Relaxed structures from a DFT study of cyclo[CH(SiCl3)CHCHCHCH] adsorbed on Si-terminated C54-TiSi2(111)

They can include metastable forms and reference structures, such as a clean host or a free molecule. Learned potentials proposed many of the starting structures, and made any amorphous part.

A slab (C5Cl3H5Si49Ti24), relaxed in rev-vdW-DF2 with the first 30 atoms held:
86
Lattice="11.8869 0 0 -3.2621 11.4608 0 0 0 25" pbc="T T F"
Si 0.07 2.651 6
Si 6.014 2.651 6
Si 2.945 6.471 6
Si 8.889 6.471 6
Si -0.123 10.292 6
Si 5.82 10.292 6
Si 3.042 1.896 6.934
Si 8.986 1.896 6.934
Si -0.026 5.716 6.934
Si 5.917 5.716 6.934
Si 2.849 9.536 6.934
Si 8.792 9.536 6.934
Ti 5.072 0.384 7.256
Ti 11.016 0.384 7.256
Ti 2.004 4.204 7.256
Ti 7.947 4.204 7.256
Ti -1.065 8.024 7.256
Ti 4.879 8.024 7.256
Ti -0.968 3.448 8.19
Ti 4.975 3.448 8.19
Ti 1.907 7.269 8.19
Ti 7.85 7.269 8.19
Ti -1.162 11.089 8.19
Ti 4.782 11.089 8.19
Si 1.062 1.936 8.512
Si 7.005 1.936 8.512
Si 3.937 5.757 8.512
Si 9.88 5.757 8.512
Si 0.868 9.577 8.512
Si 6.812 9.577 8.512
Si 3.796 8.85 9.448
Si 3.987 1.203 9.471
Si 9.918 1.213 9.45
Si 0.938 5.024 9.46
Si 6.869 5.033 9.453
Si -2.142 8.854 9.477
Si 2.927 3.447 9.737
Si 8.861 3.46 9.733
Si -0.146 7.263 9.727
Si 5.793 7.273 9.719
Si 2.732 11.1 9.718
Si 8.654 11.104 9.779
Si -0.068 2.673 10.516
Si 5.901 2.701 10.547
Si 2.824 6.52 10.548
Si 8.761 6.531 10.545
Si -0.227 10.327 10.479
Si 5.692 10.368 10.576
Ti 7.94 1.192 11.119
Ti -1.077 5.001 11.11
Ti 4.87 5.002 11.127
Ti 1.806 8.833 11.133
Ti 1.98 1.144 11.195
Ti 7.743 8.861 11.153
Ti 4.979 0.444 11.895
Ti 1.889 4.275 11.89
Ti 7.789 4.28 11.896
Ti -1.199 8.083 11.888
Ti 4.724 8.058 11.872
Ti 10.827 0.452 11.968
Si 0.751 6.567 12.238
Si 6.702 6.58 12.244
Si 3.749 10.402 12.244
Si 3.815 2.731 12.263
Si 9.733 2.776 12.273
Si 0.175 2.701 12.845
Si -2.463 10.233 12.755
Si -0.047 10.307 12.789
Si 6.156 2.614 12.912
Si 3.082 6.426 12.921
Si 9.051 6.405 12.901
Si 6.028 9.986 13.029
H 7.893 8.469 14.406
C -2.877 10.363 14.686
C 11.625 0.24 14.87
C 6.559 10.178 14.878
C 10.275 0.147 14.952
H 0.317 1.158 14.972
H 9.585 0.985 15.066
C 7.874 9.37 15.057
H -1.949 10.23 15.264
H 5.738 9.911 15.561
Si 8.063 8.645 16.767
Cl -2.052 7.604 16.853
Cl 6.512 7.341 17.111
Cl 8.067 10.08 18.232

A slab (C5Cl3H5Si49Ti24), relaxed in rev-vdW-DF2 with the first 30 atoms held:
86
Lattice="11.8869 0 0 -3.2621 11.4608 0 0 0 25" pbc="T T F"
Si 0.07 2.651 6
Si 6.014 2.651 6
Si 2.945 6.471 6
Si 8.889 6.471 6
Si -0.123 10.292 6
Si 5.82 10.292 6
Si 3.042 1.896 6.934
Si 8.986 1.896 6.934
Si -0.026 5.716 6.934
Si 5.917 5.716 6.934
Si 2.849 9.536 6.934
Si 8.792 9.536 6.934
Ti 5.072 0.384 7.256
Ti 11.016 0.384 7.256
Ti 2.004 4.204 7.256
Ti 7.947 4.204 7.256
Ti -1.065 8.024 7.256
Ti 4.879 8.024 7.256
Ti -0.968 3.448 8.19
Ti 4.975 3.448 8.19
Ti 1.907 7.269 8.19
Ti 7.85 7.269 8.19
Ti -1.162 11.089 8.19
Ti 4.782 11.089 8.19
Si 1.062 1.936 8.512
Si 7.005 1.936 8.512
Si 3.937 5.757 8.512
Si 9.88 5.757 8.512
Si 0.868 9.577 8.512
Si 6.812 9.577 8.512
Si 0.921 5.029 9.448
Si 3.78 8.854 9.45
Si 3.994 1.213 9.452
Si 9.95 1.203 9.46
Si 6.871 5.034 9.476
Si -2.149 8.844 9.471
Si 8.866 3.443 9.727
Si 2.918 3.453 9.719
Si -0.142 7.28 9.718
Si 2.723 11.1 9.733
Si 8.677 11.088 9.737
Si 5.778 7.284 9.779
Si -0.051 2.7 10.548
Si 5.887 2.711 10.545
Si 8.785 6.507 10.479
Si -0.236 10.342 10.547
Si 5.681 10.313 10.515
Si 2.818 6.548 10.578
Ti 1.995 1.182 11.127
Ti 7.935 1.181 11.11
Ti -1.068 5.013 11.134
Ti 1.802 8.833 11.118
Ti 4.869 5.041 11.153
Ti 7.731 8.785 11.195
Ti 4.914 0.46 11.896
Ti 10.901 0.454 11.89
Ti 1.849 4.237 11.872
Ti 7.813 4.263 11.888
Ti -1.156 8.085 11.895
Ti 4.688 8.092 11.97
Si 9.763 2.747 12.238
Si 3.828 2.76 12.243
Si 0.879 6.583 12.246
Si -2.321 10.371 12.262
Si 3.596 10.417 12.272
Si 6.553 6.417 12.751
Si 8.969 6.485 12.789
Si 5.925 10.341 12.845
Si 0.207 2.605 12.921
Si 6.177 2.585 12.901
Si 0.02 10.255 12.912
Si 3.158 6.158 13.031
H 5.037 4.649 14.413
C 6.14 6.552 14.682
C 3.692 6.35 14.88
C 4.134 7.783 14.95
C 5.484 7.886 14.864
H 6.055 8.809 14.967
C 5.013 5.553 15.059
H 3.438 8.615 15.065
H 7.071 6.429 15.258
H 2.874 6.077 15.565
Si 5.216 4.838 16.772
Cl 6.997 3.811 16.851
Cl 3.679 3.522 17.132
Cl 5.218 6.28 18.23

A slab (C5Cl3H5Si49Ti24), relaxed in rev-vdW-DF2 with the first 30 atoms held:
86
Lattice="11.8869 0 0 -3.2621 11.4608 0 0 0 25" pbc="T T F"
Si 0.07 2.651 6
Si 6.014 2.651 6
Si 2.945 6.471 6
Si 8.889 6.471 6
Si -0.123 10.292 6
Si 5.82 10.292 6
Si 3.042 1.896 6.934
Si 8.986 1.896 6.934
Si -0.026 5.716 6.934
Si 5.917 5.716 6.934
Si 2.849 9.536 6.934
Si 8.792 9.536 6.934
Ti 5.072 0.384 7.256
Ti 11.016 0.384 7.256
Ti 2.004 4.204 7.256
Ti 7.947 4.204 7.256
Ti -1.065 8.024 7.256
Ti 4.879 8.024 7.256
Ti -0.968 3.448 8.19
Ti 4.975 3.448 8.19
Ti 1.907 7.269 8.19
Ti 7.85 7.269 8.19
Ti -1.162 11.089 8.19
Ti 4.782 11.089 8.19
Si 1.062 1.936 8.512
Si 7.005 1.936 8.512
Si 3.937 5.757 8.512
Si 9.88 5.757 8.512
Si 0.868 9.577 8.512
Si 6.812 9.577 8.512
Si 3.783 8.851 9.444
Si 3.995 1.213 9.456
Si 9.946 1.205 9.463
Si 0.921 5.028 9.452
Si 6.873 5.03 9.476
Si -2.145 8.846 9.47
Si 8.868 3.448 9.736
Si 2.918 3.454 9.727
Si -0.142 7.278 9.723
Si 2.726 11.098 9.737
Si 8.674 11.088 9.741
Si 5.787 7.272 9.757
Si -0.051 2.702 10.547
Si 5.888 2.71 10.539
Si 8.781 6.505 10.483
Si -0.233 10.345 10.548
Si 5.684 10.319 10.524
Si 2.809 6.53 10.574
Ti 1.996 1.186 11.131
Ti 7.933 1.182 11.122
Ti -1.07 5.014 11.141
Ti 1.807 8.828 11.116
Ti 4.873 5.039 11.159
Ti 7.734 8.787 11.182
Ti 4.922 0.461 11.9
Ti 10.889 0.453 11.898
Ti 1.857 4.258 11.883
Ti 7.805 4.287 11.892
Ti -1.161 8.089 11.899
Ti 4.691 8.079 11.881
Si 9.749 2.753 12.248
Si 0.869 6.585 12.249
Si 3.818 2.764 12.257
Si -2.322 10.376 12.262
Si 3.603 10.399 12.28
Si 6.517 6.471 12.777
Si 8.939 6.509 12.794
Si 0.198 2.621 12.915
Si 6.155 2.615 12.892
Si 0.022 10.254 12.912
Si 5.944 10.288 12.866
Si 3.174 6.233 13.045
H 4.689 8.331 14.308
C 6.124 6.67 14.749
C 3.704 6.437 14.944
C 4.835 7.489 15.021
C 5.746 5.317 15.227
H 7.038 7.093 15.193
C 4.399 5.181 15.326
H 6.473 4.525 15.408
H 2.787 6.674 15.506
H 3.874 4.263 15.59
Si 4.859 8.44 16.641
Cl 6.471 9.723 16.611
Cl 3.135 9.561 16.72
Cl 4.973 7.274 18.319

A slab (C5Cl3H5Si49Ti24), relaxed in rev-vdW-DF2 with the first 30 atoms held:
86
Lattice="11.8869 0 0 -3.2621 11.4608 0 0 0 25" pbc="T T F"
Si 0.07 2.651 6
Si 6.014 2.651 6
Si 2.945 6.471 6
Si 8.889 6.471 6
Si -0.123 10.292 6
Si 5.82 10.292 6
Si 3.042 1.896 6.934
Si 8.986 1.896 6.934
Si -0.026 5.716 6.934
Si 5.917 5.716 6.934
Si 2.849 9.536 6.934
Si 8.792 9.536 6.934
Ti 5.072 0.384 7.256
Ti 11.016 0.384 7.256
Ti 2.004 4.204 7.256
Ti 7.947 4.204 7.256
Ti -1.065 8.024 7.256
Ti 4.879 8.024 7.256
Ti -0.968 3.448 8.19
Ti 4.975 3.448 8.19
Ti 1.907 7.269 8.19
Ti 7.85 7.269 8.19
Ti -1.162 11.089 8.19
Ti 4.782 11.089 8.19
Si 1.062 1.936 8.512
Si 7.005 1.936 8.512
Si 3.937 5.757 8.512
Si 9.88 5.757 8.512
Si 0.868 9.577 8.512
Si 6.812 9.577 8.512
Si 3.999 1.21 9.459
Si 9.941 1.21 9.459
Si 0.928 5.03 9.457
Si 6.871 5.034 9.459
Si -2.138 8.852 9.458
Si 3.799 8.853 9.458
Si 2.92 3.449 9.733
Si 8.864 3.453 9.737
Si -0.147 7.274 9.737
Si 5.788 7.277 9.727
Si 2.728 11.095 9.739
Si 8.671 11.094 9.735
Si -0.049 2.701 10.543
Si 5.892 2.706 10.54
Si 2.817 6.522 10.526
Si 8.775 6.528 10.542
Si -0.239 10.342 10.542
Si 5.699 10.344 10.537
Ti 1.994 1.183 11.127
Ti 7.936 1.186 11.132
Ti -1.075 5.004 11.129
Ti 4.859 5.008 11.128
Ti 1.802 8.82 11.133
Ti 7.744 8.829 11.128
Ti 4.925 0.448 11.902
Ti 10.874 0.454 11.899
Ti 1.857 4.267 11.893
Ti 7.802 4.266 11.902
Ti -1.212 8.089 11.901
Ti 4.733 8.086 11.91
Si 6.707 6.575 12.206
Si 3.81 2.752 12.267
Si 9.755 2.751 12.265
Si 0.739 6.569 12.274
Si -2.327 10.393 12.263
Si 3.613 10.392 12.271
Si 0.204 2.611 12.905
Si 6.15 2.594 12.9
Si 3.06 6.428 12.891
Si 9.03 6.417 12.905
Si 0.009 10.245 12.904
Si 5.95 10.256 12.892
H 5.393 5.147 14.498
C 5.136 5.664 15.446
H 6.639 7.387 15.367
C 5.61 7.075 15.538
C 3.674 5.751 15.739
H 3.002 4.895 15.764
C 4.566 7.861 15.932
C 3.377 7.046 16.064
H 4.609 8.933 16.115
Cl 8.005 4.527 16.31
H 2.397 7.418 16.36
Cl 5.252 2.683 16.61
Si 5.997 4.595 16.733
Cl 5.732 5.296 18.633

A slab (C5Cl3H5Si49Ti24), relaxed in rev-vdW-DF2 with the first 30 atoms held:
86
Lattice="11.8869 0 0 -3.2621 11.4608 0 0 0 25" pbc="T T F"
Si 0.07 2.651 6
Si 6.014 2.651 6
Si 2.945 6.471 6
Si 8.889 6.471 6
Si -0.123 10.292 6
Si 5.82 10.292 6
Si 3.042 1.896 6.934
Si 8.986 1.896 6.934
Si -0.026 5.716 6.934
Si 5.917 5.716 6.934
Si 2.849 9.536 6.934
Si 8.792 9.536 6.934
Ti 5.072 0.384 7.256
Ti 11.016 0.384 7.256
Ti 2.004 4.204 7.256
Ti 7.947 4.204 7.256
Ti -1.065 8.024 7.256
Ti 4.879 8.024 7.256
Ti -0.968 3.448 8.19
Ti 4.975 3.448 8.19
Ti 1.907 7.269 8.19
Ti 7.85 7.269 8.19
Ti -1.162 11.089 8.19
Ti 4.782 11.089 8.19
Si 1.062 1.936 8.512
Si 7.005 1.936 8.512
Si 3.937 5.757 8.512
Si 9.88 5.757 8.512
Si 0.868 9.577 8.512
Si 6.812 9.577 8.512
Si 0.919 5.039 9.446
Si 4 1.214 9.474
Si 9.939 1.209 9.463
Si 6.864 5.031 9.455
Si 3.806 8.846 9.462
Si -2.141 8.852 9.457
Si 2.904 3.455 9.735
Si 8.872 3.453 9.731
Si -0.149 7.279 9.737
Si 5.796 7.272 9.736
Si 2.731 11.085 9.728
Si 8.67 11.093 9.735
Si -0.043 2.699 10.537
Si 5.911 2.706 10.519
Si 2.822 6.509 10.529
Si 8.773 6.524 10.542
Si -0.247 10.34 10.536
Si 5.7 10.351 10.55
Ti 2.004 1.196 11.138
Ti -1.069 4.999 11.117
Ti 4.868 4.991 11.143
Ti 1.797 8.815 11.138
Ti 7.743 8.828 11.125
Ti 7.922 1.198 11.158
Ti 10.865 0.444 11.901
Ti 4.947 0.45 11.878
Ti 1.844 4.265 11.896
Ti 7.813 4.274 11.868
Ti -1.218 8.092 11.9
Ti 4.747 8.086 11.901
Si 3.628 10.38 12.243
Si 9.748 2.75 12.272
Si 0.725 6.564 12.275
Si 6.681 6.558 12.273
Si -2.325 10.4 12.264
Si 3.775 2.705 12.563
Si 6.22 2.546 12.945
Si 0.192 2.593 12.894
Si 3.055 6.45 12.878
Si 9.022 6.423 12.905
Si 5.963 10.228 12.916
Si 0.01 10.267 12.89
H 5.045 4.689 14.286
C 3.601 3.037 14.601
H 2.624 3.481 14.831
C 5.934 2.772 14.957
C 4.844 3.854 14.988
C 3.883 1.693 15.162
H 3.123 0.927 15.31
C 5.222 1.547 15.373
H 6.901 3 15.422
H 5.72 0.634 15.699
Cl 3.106 6.04 16.548
Si 4.718 4.756 16.634
Cl 6.432 5.875 16.851
Cl 4.503 3.56 18.282
